Relaxed structures: Fm-3m TaC(100) on Pnma NiSi(111)

8 cells of TaC(100) on 2 of NiSi(111), with [01-1] along [1-10]; the film is strained by +0.4% and −4.7% in the plane and +0.7% along its normal. The learned potential PET-MAD placed the film on the substrate, for up to three pairs of terminations. DFT then relaxed up to 6 Å on each side of the interface, with the rest of the substrate held and the rest of the film rigid, and the same atoms of each slab alone.

The strained slab of Fm-3m TaC(100) alone (48 C and 48 Ta atoms), relaxed in r2SCAN+rVV10:
96
Lattice="6.0976 0 0 2.4637 12.4527 0 0 0 25.6" pbc="T T F"
C 2.612 2.551 7.095
C 5.661 2.551 7.095
C 2.466 5.664 7.095
C 5.515 5.664 7.095
C 2.319 8.777 7.095
C 5.368 8.777 7.095
C 5.222 11.891 7.095
C 8.271 11.891 7.095
Ta 1.161 0.994 7.323
Ta 4.21 0.994 7.323
Ta 1.015 4.107 7.323
Ta 4.063 4.107 7.323
Ta 3.917 7.221 7.323
Ta 6.966 7.221 7.323
Ta 3.771 10.334 7.323
Ta 6.82 10.334 7.323
C 1.161 0.994 9.403
C 4.21 0.994 9.403
C 1.015 4.107 9.403
C 4.064 4.107 9.403
C 3.917 7.221 9.403
C 6.966 7.221 9.403
C 3.771 10.334 9.403
C 6.82 10.334 9.403
Ta 2.612 2.551 9.474
Ta 5.661 2.551 9.474
Ta 2.466 5.664 9.474
Ta 5.515 5.664 9.474
Ta 2.32 8.777 9.474
Ta 5.368 8.777 9.474
Ta 5.222 11.89 9.474
Ta 8.271 11.89 9.474
Ta 1.161 0.994 11.632
Ta 4.21 0.994 11.632
Ta 1.014 4.108 11.632
Ta 4.064 4.107 11.632
Ta 3.917 7.221 11.632
Ta 6.966 7.22 11.632
Ta 3.771 10.333 11.631
Ta 6.819 10.334 11.632
C 2.612 2.551 11.703
C 5.661 2.551 11.703
C 2.466 5.664 11.703
C 5.515 5.664 11.703
C 2.319 8.777 11.703
C 5.368 8.777 11.703
C 5.222 11.89 11.703
C 8.271 11.89 11.703
C 1.161 0.994 13.919
C 4.21 0.994 13.919
Ta 2.612 2.551 13.919
Ta 5.661 2.551 13.919
C 1.015 4.107 13.919
C 4.063 4.107 13.919
Ta 2.466 5.664 13.919
Ta 5.515 5.664 13.919
C 3.917 7.22 13.919
C 6.966 7.22 13.919
Ta 2.32 8.777 13.919
Ta 5.368 8.777 13.919
C 3.771 10.334 13.919
C 6.82 10.334 13.919
Ta 5.222 11.89 13.919
Ta 8.271 11.89 13.919
Ta 1.159 0.995 16.102
Ta 4.208 0.995 16.102
Ta 1.012 4.109 16.102
Ta 4.061 4.109 16.102
Ta 3.915 7.222 16.102
Ta 6.964 7.222 16.102
Ta 3.769 10.335 16.102
Ta 6.818 10.335 16.102
C 2.609 2.552 16.186
C 5.658 2.552 16.186
C 2.463 5.665 16.186
C 5.512 5.665 16.186
C 2.317 8.778 16.186
C 5.366 8.778 16.186
C 5.219 11.892 16.186
C 8.268 11.892 16.186
Ta 2.613 2.554 18.256
Ta 5.662 2.554 18.256
Ta 2.466 5.668 18.256
Ta 5.515 5.668 18.256
Ta 2.32 8.781 18.256
Ta 5.369 8.781 18.256
Ta 5.223 11.894 18.256
Ta 8.271 11.894 18.256
C 1.161 0.998 18.504
C 4.21 0.998 18.504
C 1.015 4.111 18.504
C 4.064 4.111 18.504
C 3.917 7.224 18.504
C 6.966 7.224 18.504
C 3.771 10.337 18.504
C 6.82 10.337 18.504

The interface (48 C, 40 Ni, 40 Si and 48 Ta atoms), relaxed in r2SCAN+rVV10:
176
Lattice="6.0976 0 0 2.4637 12.4527 0 0 0 38.4" pbc="T T F"
Ni 2.74 0.942 6.978
Ni 7.02 7.168 6.978
Si 4.907 1.406 7.267
Si 3.09 7.633 7.267
Si 6.986 5.046 7.454
Si 5.169 11.272 7.454
Si 3.219 4.424 7.596
Ni 4.796 6.068 7.587
Si 7.499 10.65 7.596
Ni 2.979 12.294 7.587
Ni 5.401 3.553 7.849
Ni 3.584 9.779 7.849
Si 1.106 2.139 7.924
Si 5.387 8.365 7.924
Ni 3.313 2.45 8.785
Ni 7.594 8.677 8.785
Ni 2.422 6.186 8.995
Ni 6.703 12.412 8.995
Si 0.356 0.308 9.746
Si 4.637 6.534 9.746
Ni 6.357 5 9.892
Ni 4.54 11.226 9.892
Si 4.959 3.247 10.104
Si 2.502 4.207 10.108
Si 3.142 9.473 10.104
Si 6.783 10.433 10.108
Ni 1.093 2.459 10.276
Ni 5.373 8.685 10.276
Si 2.802 0.918 10.466
Si 7.083 7.145 10.466
Ni 5.034 1.245 11.22
Ni 3.217 7.471 11.22
Ni 4.192 4.991 11.483
Ni 2.376 11.217 11.483
Si 6.433 5.287 12.191
Si 4.616 11.514 12.191
Ni 2.044 3.76 12.402
Ni 6.324 9.986 12.402
Si 0.635 1.997 12.545
Si 4.916 8.223 12.545
Si 4.292 3 12.604
Si 2.475 9.226 12.604
Ni 2.884 1.237 12.747
Ni 7.164 7.463 12.747
Si 2.776 5.936 12.959
Si 7.056 12.162 12.959
Ni 0.758 0.003 13.682
Ni 5.042 6.269 13.726
Ni 4.211 9.973 13.933
Ni 5.981 3.777 13.971
Si 2.181 4.099 14.65
Si 6.43 10.241 14.728
Ni 3.851 2.574 14.937
Ni 2.088 8.739 14.929
Si 2.457 0.79 15.031
Si 6.091 1.755 15.046
Si 6.719 7.045 15.097
Ni 2.898 6.262 15.151
Si 4.296 8.026 15.238
Ni 7.162 12.444 15.252
Si 2.761 10.884 15.371
Si 4.608 4.779 15.582
Ni 6.919 5.042 16.169
Ni 4.996 11.257 16.158
Ni 1.678 2.549 16.373
Ni 5.974 8.776 16.608
Ni 5.657 1.419 17.297
Si 3.763 2.855 17.305
Si 2.237 9.031 17.286
Si 2.542 6.217 17.402
Ni 2.789 11.441 17.498
Si 6.576 12.298 17.544
Si 6.142 3.528 17.634
Si 6.22 6.745 17.633
Si 1.794 0.646 17.721
Ni 4.553 5.099 17.962
Ni 4.084 7.767 18.234
Si 4.551 10.063 18.154
Ni 2.074 4.127 18.334
Ni 6.903 10.318 18.467
C 1.636 1.23 20.143
C 4.545 4.332 20.104
C 4.226 10.546 20.117
Ta 2.608 12.156 20.105
C 4.675 1.213 20.169
C 1.495 4.328 20.212
C 7.425 7.436 20.234
Ta 6.146 2.757 20.314
Ta 2.941 5.896 20.262
Ta 5.973 5.892 20.294
C 4.367 7.448 20.251
Ta 2.733 8.984 20.281
C 7.276 10.542 20.322
Ta 5.691 12.133 20.278
Ta 3.127 2.755 20.383
Ta 5.828 8.929 20.365
C 2.929 5.879 22.448
C 2.783 8.995 22.447
C 2.644 12.106 22.405
C 5.68 12.109 22.445
Ta 1.625 1.201 22.486
Ta 4.699 1.182 22.497
C 3.081 2.767 22.477
C 6.131 2.768 22.459
Ta 4.535 4.327 22.491
Ta 1.472 4.351 22.482
C 5.98 5.879 22.459
Ta 4.381 7.414 22.522
Ta 7.427 7.434 22.515
C 5.82 9.001 22.484
Ta 4.21 10.573 22.454
Ta 7.282 10.574 22.481
C 1.624 1.215 24.728
C 4.674 1.215 24.742
Ta 3.078 2.766 24.665
Ta 6.131 2.767 24.677
C 1.479 4.324 24.732
C 4.526 4.327 24.729
Ta 2.924 5.885 24.697
Ta 5.975 5.885 24.689
C 4.376 7.444 24.739
Ta 2.776 9.004 24.695
Ta 5.828 9.004 24.696
C 4.23 10.559 24.72
C 7.282 10.554 24.73
Ta 2.637 12.109 24.706
Ta 5.688 12.107 24.68
C 7.428 7.442 24.751
Ta 1.623 1.215 26.962
Ta 4.672 1.215 26.962
C 3.074 2.772 26.962
C 6.123 2.772 26.962
Ta 1.477 4.328 26.962
Ta 4.525 4.328 26.962
C 2.928 5.885 26.962
C 5.977 5.885 26.962
Ta 4.379 7.442 26.962
Ta 7.428 7.442 26.962
C 2.782 8.998 26.962
C 5.83 8.998 26.962
Ta 4.233 10.555 26.962
Ta 7.282 10.555 26.962
C 2.635 12.111 26.962
C 5.684 12.111 26.962
Ta 3.072 2.773 29.145
Ta 6.121 2.773 29.145
Ta 2.926 5.886 29.145
Ta 5.975 5.886 29.145
Ta 2.78 8.999 29.145
Ta 5.828 8.999 29.145
Ta 2.633 12.113 29.145
Ta 5.682 12.113 29.145
C 1.62 1.216 29.229
C 4.669 1.216 29.229
C 1.474 4.33 29.229
C 4.523 4.33 29.229
C 4.376 7.443 29.229
C 7.425 7.443 29.229
C 4.23 10.556 29.229
C 7.279 10.556 29.229
Ta 1.624 1.219 31.299
Ta 4.672 1.219 31.299
Ta 1.477 4.332 31.299
Ta 4.526 4.332 31.299
Ta 4.38 7.445 31.299
Ta 7.429 7.445 31.299
Ta 4.234 10.559 31.299
Ta 7.282 10.559 31.299
C 3.075 2.775 31.547
C 6.123 2.775 31.547
C 2.928 5.888 31.547
C 5.977 5.888 31.547
C 2.782 9.002 31.547
C 5.831 9.002 31.547
C 2.636 12.115 31.547
C 5.685 12.115 31.547

The interface (48 C, 40 Ni, 40 Si and 48 Ta atoms), relaxed in r2SCAN+rVV10:
176
Lattice="6.0976 0 0 2.4637 12.4527 0 0 0 38.4" pbc="T T F"
Ni 1.601 3.507 6.836
Ni 5.882 9.733 6.836
Ni 2.669 1.095 7.233
Ni 6.949 7.321 7.233
Si 4.823 1.474 7.596
Si 3.006 7.7 7.596
Si 6.86 5.252 7.896
Si 5.043 11.479 7.896
Si 3.239 4.412 7.95
Ni 4.702 6.112 7.964
Si 7.52 10.638 7.95
Ni 2.885 12.338 7.964
Ni 5.396 3.598 8.252
Ni 3.579 9.825 8.252
Si 1.026 2.068 8.388
Si 5.306 8.295 8.388
Ni 3.312 2.448 9.189
Ni 7.593 8.675 9.189
Ni 2.393 6.184 9.317
Ni 6.674 12.41 9.317
Si 0.337 0.284 10.154
Si 4.617 6.51 10.154
Ni 6.358 5.004 10.293
Ni 4.541 11.231 10.293
Si 4.96 3.248 10.489
Si 2.504 4.221 10.482
Si 3.143 9.474 10.489
Si 6.785 10.447 10.482
Ni 1.095 2.46 10.662
Ni 5.375 8.687 10.662
Si 2.808 0.916 10.852
Si 7.089 7.143 10.852
Ni 5.029 1.247 11.608
Ni 3.212 7.473 11.608
Ni 4.19 4.987 11.876
Ni 2.373 11.213 11.876
Si 6.433 5.287 12.581
Si 4.616 11.514 12.581
Ni 2.044 3.76 12.793
Ni 6.324 9.986 12.793
Si 0.635 1.997 12.936
Si 4.916 8.223 12.936
Si 4.292 3 12.995
Si 2.475 9.226 12.995
Ni 2.884 1.237 13.138
Ni 7.164 7.463 13.138
Si 2.758 5.924 13.339
Si 7.053 12.152 13.399
Ni 5.016 6.24 14.078
Ni 3.215 12.444 14.058
Ni 4.207 9.978 14.32
Ni 5.966 3.777 14.351
Si 2.14 4.098 15.063
Si 6.444 10.303 15.15
Ni 3.824 2.533 15.287
Ni 2.084 8.763 15.336
Si 6.086 1.747 15.403
Si 6.711 7.064 15.429
Si 2.452 0.716 15.452
Si 4.264 7.985 15.459
Ni 2.835 6.241 15.564
Ni 7.161 12.443 15.692
Si 2.82 10.93 15.783
Si 4.555 4.729 15.896
Ni 6.822 5.073 16.56
Ni 1.684 2.552 16.698
Ni 5.904 8.83 16.819
Ni 5.11 11.309 16.857
Ni 3.495 7.581 17.625
Ni 5.726 1.377 17.659
Si 3.788 2.835 17.664
Si 5.841 6.821 17.801
Ni 2.785 11.355 17.926
Si 1.841 0.682 18.042
Si 6.194 3.517 18.07
Si 7.871 9.157 18.068
Ni 4.369 5.112 18.174
Si 2.135 5.877 18.196
Si 4.267 9.614 18.285
Si 6.794 12.209 18.276
C 7.401 9.014 20.115
C 1.475 5.881 20.211
C 4.368 9.042 20.225
C 4.508 5.88 20.335
C 7.195 12.133 20.308
Ta 6.207 1.247 20.443
C 1.594 2.781 20.442
Ta 2.945 7.459 20.45
C 4.193 12.11 20.445
Ta 3.14 1.263 20.484
C 4.626 2.779 20.489
Ta 3.057 4.309 20.475
Ta 6.082 4.322 20.531
Ta 5.996 7.405 20.497
Ta 2.706 10.609 20.533
Ta 5.78 10.581 20.576
C 6.224 1.24 22.638
C 3.041 4.347 22.645
Ta 1.449 5.912 22.628
C 2.908 7.447 22.628
C 5.942 7.459 22.648
Ta 4.341 9.008 22.642
C 3.173 1.236 22.665
Ta 1.567 2.792 22.693
Ta 4.639 2.779 22.715
C 6.089 4.349 22.688
Ta 4.505 5.9 22.669
Ta 7.409 8.994 22.65
C 2.751 10.569 22.669
C 5.787 10.578 22.663
Ta 7.249 12.131 22.669
Ta 4.167 12.157 22.683
Ta 2.896 7.456 24.844
Ta 5.949 7.453 24.844
Ta 3.173 1.233 24.898
Ta 6.216 1.24 24.885
C 1.588 2.788 24.936
C 4.632 2.789 24.944
Ta 3.049 4.337 24.888
Ta 6.096 4.341 24.886
C 1.446 5.901 24.9
C 4.489 5.903 24.914
C 4.343 9.011 24.903
C 7.393 9.013 24.9
Ta 2.739 10.576 24.857
Ta 5.794 10.568 24.856
C 4.194 12.124 24.929
C 7.238 12.128 24.917
C 3.183 1.232 27.148
C 6.232 1.232 27.148
Ta 1.586 2.788 27.148
Ta 4.634 2.788 27.148
C 3.037 4.345 27.148
C 6.086 4.345 27.148
Ta 1.439 5.901 27.148
Ta 4.488 5.901 27.148
C 2.891 7.458 27.148
C 5.939 7.458 27.148
Ta 4.342 9.015 27.148
Ta 7.391 9.015 27.148
C 2.744 10.571 27.148
C 5.793 10.571 27.148
Ta 4.196 12.128 27.148
Ta 7.244 12.128 27.148
Ta 3.181 1.233 29.331
Ta 6.23 1.233 29.331
Ta 3.035 4.346 29.331
Ta 6.084 4.346 29.331
Ta 2.889 7.459 29.331
Ta 5.937 7.459 29.331
Ta 2.742 10.572 29.331
Ta 5.791 10.572 29.331
C 1.583 2.79 29.415
C 4.632 2.79 29.415
C 1.437 5.903 29.415
C 4.485 5.903 29.415
C 4.339 9.016 29.415
C 7.388 9.016 29.415
C 4.193 12.129 29.415
C 7.242 12.129 29.415
Ta 1.586 2.792 31.485
Ta 4.635 2.792 31.485
Ta 1.44 5.905 31.485
Ta 4.489 5.905 31.485
Ta 4.343 9.018 31.485
Ta 7.391 9.018 31.485
Ta 4.196 12.132 31.485
Ta 7.245 12.132 31.485
C 3.184 1.235 31.733
C 6.232 1.235 31.733
C 3.037 4.348 31.733
C 6.086 4.348 31.733
C 2.891 7.462 31.733
C 5.94 7.462 31.733
C 2.745 10.575 31.733
C 5.793 10.575 31.733
